Relaxed structures from a DFT study of the aqueous cleavage of the Si-N bond of Si(NH2)2F-NHSiH3 (a cluster model of silicon nitride) by water; 1 further explicit water

They can include metastable forms and fragments. Learned potentials proposed many of the starting structures.

The reactants' complex (1 F, 12 H, 3 N, 2 O and 2 Si atoms, singlet), relaxed in B3LYP-D4 in a continuum of water:
20
pbc="F F F"
N 0.062 -1.786 0.126
Si 0.347 -0.294 0.922
N 1.88 0.255 0.406
F 0.288 -0.485 2.545
N -0.886 0.85 0.658
Si -1.956 1.622 1.788
O -0.398 -1.23 -2.65
O 1.447 0.906 -2.433
H 0.834 -2.453 0.085
H -0.791 -2.286 0.381
H 2.648 -0.415 0.352
H 2.224 1.135 0.794
H -1.012 1.139 -0.313
H -2.864 2.494 1.007
H -2.758 0.63 2.548
H -1.218 2.448 2.778
H -0.249 -1.482 -1.703
H -0.067 -1.982 -3.164
H 1.659 0.745 -1.486
H 0.808 0.189 -2.64

The products' complex (1 F, 12 H, 3 N, 2 O and 2 Si atoms, singlet), relaxed in B3LYP-D4 in a continuum of water:
20
pbc="F F F"
N 1.147 -0.067 -1.895
Si 0.212 -1.044 -0.837
N 1.848 -2.097 -0.416
F -1.227 -0.194 -1.223
N -1.711 1.216 1.717
Si -0.929 2.737 1.392
O -0.43 -2.519 -1.345
O 0.113 -0.742 0.8
H 0.744 0.733 -2.374
H 2.155 -0.118 -2.004
H 2.256 -2.549 -1.24
H 1.637 -2.841 0.254
H -1.882 1.002 2.701
H -1.724 3.939 1.766
H -0.646 2.803 -0.061
H 0.338 2.762 2.162
H -1.334 -2.441 -1.682
H 2.583 -1.523 0.007
H -0.578 -0.09 1.082
H -2.572 1.032 1.197

An intermediate (1 F, 12 H, 3 N, 2 O and 2 Si atoms, singlet), relaxed in B3LYP-D4 in a continuum of water:
20
pbc="F F F"
N -1.002 -1.499 -0.34
Si -0.045 -0.512 0.737
N -1.682 0.558 1.137
F 1.368 -1.446 0.43
N 0.738 0.916 0.138
Si 2.329 1.005 -0.526
O -1.037 -0.118 -2.815
O -0.02 -0.84 2.386
H -2.002 -1.602 -0.172
H -1.005 -0.598 -1.943
H -2.411 -0.011 1.579
H -1.484 1.323 1.789
H 0.228 1.797 0.138
H 3.401 0.655 0.444
H 2.52 0.147 -1.725
H 2.545 2.417 -0.944
H -0.446 0.639 -2.691
H -2.103 0.98 0.304
H 0.719 -1.405 2.655
H -0.61 -2.407 -0.582

An intermediate (1 F, 12 H, 3 N, 2 O and 2 Si atoms, singlet), relaxed in B3LYP-D4 in a continuum of water:
20
pbc="F F F"
N -2.253 -1.399 -0.424
Si -0.667 -0.338 0.044
N -1.671 0.93 0.582
F -0.266 -0.401 -1.562
N 0.952 0.744 0.34
Si 1.623 1.7 -1.018
O -0.095 -1.599 0.912
O 2.341 -1.307 1.394
H -1.976 -2.28 -0.866
H -2.811 -1.652 0.399
H -1.328 1.806 0.966
H -2.684 0.869 0.631
H 0.804 1.35 1.155
H 0.529 2.431 -1.689
H 2.598 2.662 -0.454
H 2.305 0.769 -1.937
H 2.87 -1.821 0.766
H 0.937 -1.567 1.152
H 1.679 0.032 0.688
H -2.886 -0.928 -1.079

An intermediate (1 F, 12 H, 3 N, 2 O and 2 Si atoms, singlet), relaxed in B3LYP-D4 in a continuum of water:
20
pbc="F F F"
N -1.539 0.125 -0.784
Si -0.041 0.813 -0.302
N -1.018 2.187 0.744
F 0.498 2.06 -1.255
N 0.923 -0.433 -1.583
Si 1.427 -1.95 -0.76
O 0.903 0.382 0.902
O -0.162 -0.697 3.016
H 0.392 -0.61 -2.444
H -2.422 0.356 -0.337
H -1.523 1.775 1.535
H -1.697 2.733 0.205
H 1.757 0.078 -1.895
H 2.692 -1.717 -0.041
H 1.656 -2.959 -1.826
H 0.337 -2.422 0.113
H 0.242 -0.285 2.181
H -0.353 2.853 1.145
H -0.45 -1.579 2.741
H -1.623 -0.712 -1.353
